Relaxed surfaces of Pb5O8 (C2/m)

Miller indices refer to the conventional cell with roughly a = 12.0 Å, b = 6.6 Å, c = 5.7 Å, beta = 109.5°. A slab's termination, or an adsorbate's site, needn't be the most stable one. Unless it was free, the lattice is the bulk crystal's, which may come from another functional.

A (100) slab (16 O and 10 Pb atoms), relaxed in r2SCAN:
26
Lattice="5.657 0 0 0 6.6185 0 0 0 25.0877" pbc="T T F"
Pb 0.598 0 7.388
O 2.614 0 8.404
O 5.351 1.693 8.542
O 2.522 3.309 8.541
O 5.351 4.926 8.542
Pb 3.464 1.607 9.617
Pb 3.464 5.011 9.617
Pb 0.654 3.309 9.669
O 4.416 3.309 10.737
O 4.211 0 10.839
O 1.68 1.79 10.859
O 1.68 4.828 10.859
Pb 0.647 0 12.005
Pb 2.779 3.309 13.083
O 1.746 1.519 14.229
O 4.872 3.309 14.248
O 1.746 5.099 14.229
O 4.667 0 14.35
Pb 2.773 0 15.419
Pb 5.619 1.702 15.471
Pb 5.619 4.917 15.471
O 0.904 0 16.547
O 3.732 1.616 16.546
O 3.732 5.002 16.546
O 0.812 3.309 16.684
Pb 2.829 3.309 17.7

A (100) slab with OH added as an adsorbate (1 H, 17 O and 10 Pb atoms), relaxed in r2SCAN with the first 18 atoms held:
28
Lattice="5.657 0 0 0 6.6185 0 0 0 25.0877" pbc="T T F"
Pb 0.598 0 6.138
O 2.614 0 7.154
O 5.351 1.693 7.292
O 2.522 3.309 7.291
O 5.351 4.926 7.292
Pb 3.464 1.607 8.367
Pb 0.654 3.309 8.419
Pb 3.464 5.011 8.367
O 4.416 3.309 9.487
O 4.211 0 9.589
O 1.68 1.79 9.609
O 1.68 4.828 9.609
Pb 0.647 0 10.755
Pb 2.779 3.309 11.833
O 1.746 1.519 12.979
O 4.872 3.309 12.998
O 1.746 5.099 12.979
O 4.667 0 13.1
Pb 2.765 0 14.168
Pb 5.617 1.694 14.22
Pb 5.617 4.924 14.219
O 0.899 0 15.285
O 3.743 1.576 15.34
O 3.744 5.043 15.34
O 0.775 3.309 15.468
Pb 2.799 3.31 16.322
O 2.445 3.317 18.412
H 3.296 3.348 18.869

A (100) slab with OH added as an adsorbate (1 H, 17 O and 10 Pb atoms, net moment 0.8 μB), relaxed in r2SCAN with the first 18 atoms held:
28
Lattice="5.657 0 0 0 6.6185 0 0 0 25.0877" pbc="T T F"
Pb 0.598 0 6.138
O 2.614 0 7.154
O 5.351 1.693 7.292
O 2.522 3.309 7.291
O 5.351 4.926 7.292
Pb 3.464 1.607 8.367
Pb 0.654 3.309 8.419
Pb 3.464 5.011 8.367
O 4.416 3.309 9.487
O 4.211 0 9.589
O 1.68 1.79 9.609
O 1.68 4.828 9.609
Pb 0.647 0 10.755
Pb 2.779 3.309 11.833
O 1.746 1.519 12.979
O 4.872 3.309 12.998
O 1.746 5.099 12.979
O 4.667 0 13.1
Pb 2.768 0.001 14.168
Pb 5.618 1.695 14.221
Pb 5.619 4.922 14.221
O 0.903 0 15.285
O 3.747 1.575 15.326
O 3.752 5.047 15.328
O 0.782 3.307 15.452
Pb 2.797 3.309 16.365
O 2.301 3.239 18.462
H 3.128 3.291 18.961

A (100) slab (16 O and 10 Pb atoms), relaxed in HSE06+D4 with the first 18 atoms held:
26
Lattice="5.657 0 0 0 6.6185 0 0 0 25.0877" pbc="T T F"
Pb 0.598 0 6.138
O 2.614 0 7.154
O 5.351 1.693 7.292
O 2.522 3.309 7.291
O 5.351 4.926 7.292
Pb 3.464 1.607 8.367
Pb 0.654 3.309 8.419
Pb 3.464 5.011 8.367
O 4.416 3.309 9.487
O 4.211 0 9.589
O 1.68 1.79 9.609
O 1.68 4.828 9.609
Pb 0.647 0 10.755
Pb 2.779 3.309 11.833
O 1.746 1.519 12.979
O 4.872 3.309 12.998
O 1.746 5.099 12.979
O 4.667 0 13.1
Pb 2.773 0 14.136
Pb 5.62 1.699 14.186
Pb 5.62 4.92 14.186
O 0.905 0 15.234
O 3.74 1.609 15.239
O 3.74 5.01 15.239
O 0.809 3.309 15.37
Pb 2.827 3.309 16.368

A (100) slab with OH added as an adsorbate (1 H, 17 O and 10 Pb atoms, net moment 1 μB), relaxed in HSE06+D4 with the first 18 atoms held:
28
Lattice="5.657 0 0 0 6.6185 0 0 0 25.0877" pbc="T T F"
Pb 0.598 0 6.138
O 2.614 0 7.154
O 5.351 1.693 7.292
O 2.522 3.309 7.291
O 5.351 4.926 7.292
Pb 3.464 1.607 8.367
Pb 0.654 3.309 8.419
Pb 3.464 5.011 8.367
O 4.416 3.309 9.487
O 4.211 0 9.589
O 1.68 1.79 9.609
O 1.68 4.828 9.609
Pb 0.647 0 10.755
Pb 2.779 3.309 11.833
O 1.746 1.519 12.979
O 4.872 3.309 12.998
O 1.746 5.099 12.979
O 4.667 0 13.1
Pb 2.771 0 14.139
Pb 5.619 1.694 14.19
Pb 5.619 4.924 14.19
O 0.906 0 15.225
O 3.753 1.577 15.259
O 3.755 5.044 15.259
O 0.792 3.309 15.379
Pb 2.799 3.309 16.311
O 2.297 3.309 18.426
H 3.129 3.282 18.916
